Relaxed structures: Sc4IrBi2

In Sc4IrBi2, one Ir atom in 4 was replaced by Cu or Pt. All runs used one cell of 28 atoms, in which the atoms and the lattice relaxed.

Sc4IrBi2 (C2/c), relaxed in r2SCAN:
{"group": "C2/c", "cell": {"a": 12.411, "b": 11.089, "c": 5.577, "beta": 116.69}, "sites": [["Bi", "8f", 0.1439, 0.3561, 0.1439], ["Ir", "4e", 0, 0, 0.75], ["Sc", "8f", 0.0799, 0.1971, 0.5798], ["Sc", "8f", 0.1972, 0.0799, 0.197]]}

Sc4IrBi2 (C2/c), relaxed in PBEsol:
{"group": "C2/c", "cell": {"a": 12.275, "b": 10.984, "c": 5.483, "beta": 116.51}, "sites": [["Bi", "8f", 0.1407, 0.3593, 0.1407], ["Ir", "4e", 0, 0, 0.75], ["Sc", "8f", 0.0813, 0.1979, 0.5812], ["Sc", "8f", 0.198, 0.0813, 0.1978]]}

Sc4IrBi2 (C2/c), relaxed in r2SCAN+D3(BJ):
{"group": "C2/c", "cell": {"a": 12.312, "b": 11.003, "c": 5.532, "beta": 116.66}, "sites": [["Bi", "8f", 0.1421, 0.3579, 0.1422], ["Ir", "4e", 0, 0, 0.25], ["Sc", "8f", 0.0809, 0.1981, 0.5807], ["Sc", "8f", 0.1981, 0.0809, 0.1978]]}

Sc4IrBi2 (C2/c), relaxed in HSE06:
{"group": "C2/c", "cell": {"a": 12.403, "b": 11.079, "c": 5.575, "beta": 116.71}, "sites": [["Bi", "8f", 0.1431, 0.3568, 0.143], ["Ir", "4e", 0, 0, 0.75], ["Sc", "8f", 0.0802, 0.1963, 0.5802], ["Sc", "8f", 0.1966, 0.0802, 0.1965]]}

Cu substituting for Ir in Sc4IrBi2 (C2/c), 1 in 4, relaxed in r2SCAN:
{"group": "C2", "cell": {"a": 12.408, "b": 11.128, "c": 10.981, "beta": 116.27}, "sites": [["Bi", "4c", 0.1437, 0.3563, 0.6997], ["Bi", "4c", 0.1442, 0.6438, 0.4465], ["Bi", "4c", 0.1443, 0.6448, 0.9478], ["Bi", "4c", 0.1451, 0.3549, 0.1948], ["Cu", "2a", 0, 0.9999, 0], ["Ir", "2b", 0, 0.0002, 0.5], ["Ir", "4c", 0.0011, 0, 0.243], ["Sc", "4c", 0.0786, 0.8038, 0.665], ["Sc", "4c", 0.08, 0.1963, 0.4147], ["Sc", "4c", 0.0805, 0.2002, 0.9136], ["Sc", "4c", 0.0819, 0.7997, 0.1674], ["Sc", "4c", 0.1957, 0.0794, 0.7236], ["Sc", "4c", 0.1968, 0.9199, 0.4735], ["Sc", "4c", 0.1995, 0.9197, 0.9729], ["Sc", "4c", 0.201, 0.0812, 0.227]]}

Cu substituting for Ir in Sc4IrBi2 (C2/c), 1 in 4, relaxed in PBEsol:
{"group": "C2", "cell": {"a": 12.273, "b": 11.022, "c": 10.803, "beta": 116.1}, "sites": [["Bi", "4c", 0.1409, 0.3591, 0.1977], ["Bi", "4c", 0.1413, 0.6408, 0.945], ["Bi", "4c", 0.1415, 0.642, 0.4464], ["Bi", "4c", 0.1422, 0.3578, 0.6938], ["Cu", "2b", 0, 0, 0.5], ["Ir", "2a", 0, 0.0001, 0], ["Ir", "4c", 0.001, 0, 0.7429], ["Sc", "4c", 0.0799, 0.8028, 0.1656], ["Sc", "4c", 0.0813, 0.1972, 0.9154], ["Sc", "4c", 0.0817, 0.2006, 0.4142], ["Sc", "4c", 0.083, 0.7993, 0.6678], ["Sc", "4c", 0.1968, 0.0806, 0.2239], ["Sc", "4c", 0.1978, 0.9186, 0.974], ["Sc", "4c", 0.2, 0.9187, 0.4732], ["Sc", "4c", 0.2014, 0.0824, 0.7272]]}

Pt substituting for Ir in Sc4IrBi2 (C2/c), 1 in 4, relaxed in r2SCAN:
{"group": "C2", "cell": {"a": 12.426, "b": 11.109, "c": 11.129, "beta": 116.62}, "sites": [["Bi", "4c", 0.1441, 0.3558, 0.6982], ["Bi", "4c", 0.1441, 0.644, 0.4468], ["Bi", "4c", 0.1447, 0.6449, 0.9477], ["Bi", "4c", 0.1448, 0.3553, 0.1962], ["Ir", "2b", 0, 0, 0.5], ["Ir", "4c", 0.0004, 0, 0.2491], ["Pt", "2a", 0, 0.9999, 0], ["Sc", "4c", 0.0792, 0.8034, 0.6646], ["Sc", "4c", 0.0799, 0.1967, 0.4151], ["Sc", "4c", 0.0801, 0.1991, 0.9134], ["Sc", "4c", 0.0808, 0.8008, 0.1669], ["Sc", "4c", 0.1964, 0.0795, 0.7232], ["Sc", "4c", 0.1969, 0.9202, 0.4738], ["Sc", "4c", 0.1989, 0.9199, 0.9728], ["Sc", "4c", 0.1995, 0.0804, 0.2264]]}

Pt substituting for Ir in Sc4IrBi2 (C2/c), 1 in 4, relaxed in PBEsol:
{"group": "C2", "cell": {"a": 12.291, "b": 11.005, "c": 10.945, "beta": 116.45}, "sites": [["Bi", "4c", 0.1411, 0.641, 0.4453], ["Bi", "4c", 0.1411, 0.3588, 0.6965], ["Bi", "4c", 0.1416, 0.3583, 0.195], ["Bi", "4c", 0.1417, 0.6418, 0.9461], ["Ir", "2b", 0, 0.0001, 0.5], ["Ir", "4c", 0.0004, 0, 0.2491], ["Pt", "2a", 0, 0.9999, 0], ["Sc", "4c", 0.0805, 0.8026, 0.6652], ["Sc", "4c", 0.0812, 0.1976, 0.4159], ["Sc", "4c", 0.0814, 0.1998, 0.914], ["Sc", "4c", 0.0821, 0.8, 0.1676], ["Sc", "4c", 0.1973, 0.0808, 0.7235], ["Sc", "4c", 0.1978, 0.9188, 0.4743], ["Sc", "4c", 0.1997, 0.9186, 0.9731], ["Sc", "4c", 0.2002, 0.0818, 0.2268]]}

Pt substituting for Ir in Sc4IrBi2 (C2/c), 1 in 4, relaxed in r2SCAN+D3(BJ):
{"group": "C2", "cell": {"a": 12.33, "b": 11.025, "c": 11.034, "beta": 116.61}, "sites": [["Bi", "4c", 0.1423, 0.3576, 0.6971], ["Bi", "4c", 0.1423, 0.6422, 0.4459], ["Bi", "4c", 0.1429, 0.6431, 0.9467], ["Bi", "4c", 0.1429, 0.3571, 0.1955], ["Ir", "2b", 0, 0, 0.5], ["Ir", "4c", 0.0005, 0, 0.2491], ["Pt", "2a", 0, 0.9999, 0], ["Sc", "4c", 0.0801, 0.8025, 0.6651], ["Sc", "4c", 0.0809, 0.1977, 0.4157], ["Sc", "4c", 0.0811, 0.2, 0.9139], ["Sc", "4c", 0.0818, 0.7998, 0.1674], ["Sc", "4c", 0.1974, 0.0805, 0.7237], ["Sc", "4c", 0.198, 0.9192, 0.4744], ["Sc", "4c", 0.1999, 0.9189, 0.9733], ["Sc", "4c", 0.2005, 0.0814, 0.2269]]}

Pt substituting for Ir in Sc4IrBi2 (C2/c), 1 in 4, relaxed in HSE06:
{"group": "C2", "cell": {"a": 12.415, "b": 11.1, "c": 11.12, "beta": 116.61}, "sites": [["Bi", "4c", 0.1432, 0.3566, 0.6977], ["Bi", "4c", 0.1434, 0.6431, 0.4464], ["Bi", "4c", 0.1437, 0.644, 0.9472], ["Bi", "4c", 0.1439, 0.3562, 0.1959], ["Ir", "2b", 0, 0, 0.5], ["Ir", "4c", 0.0005, 0, 0.2491], ["Pt", "2a", 0, 0, 0], ["Sc", "4c", 0.0794, 0.8041, 0.665], ["Sc", "4c", 0.0801, 0.196, 0.415], ["Sc", "4c", 0.0806, 0.1984, 0.9137], ["Sc", "4c", 0.0812, 0.8015, 0.167], ["Sc", "4c", 0.1956, 0.08, 0.7229], ["Sc", "4c", 0.1962, 0.9197, 0.4733], ["Sc", "4c", 0.1982, 0.9196, 0.9724], ["Sc", "4c", 0.1988, 0.0807, 0.2259]]}
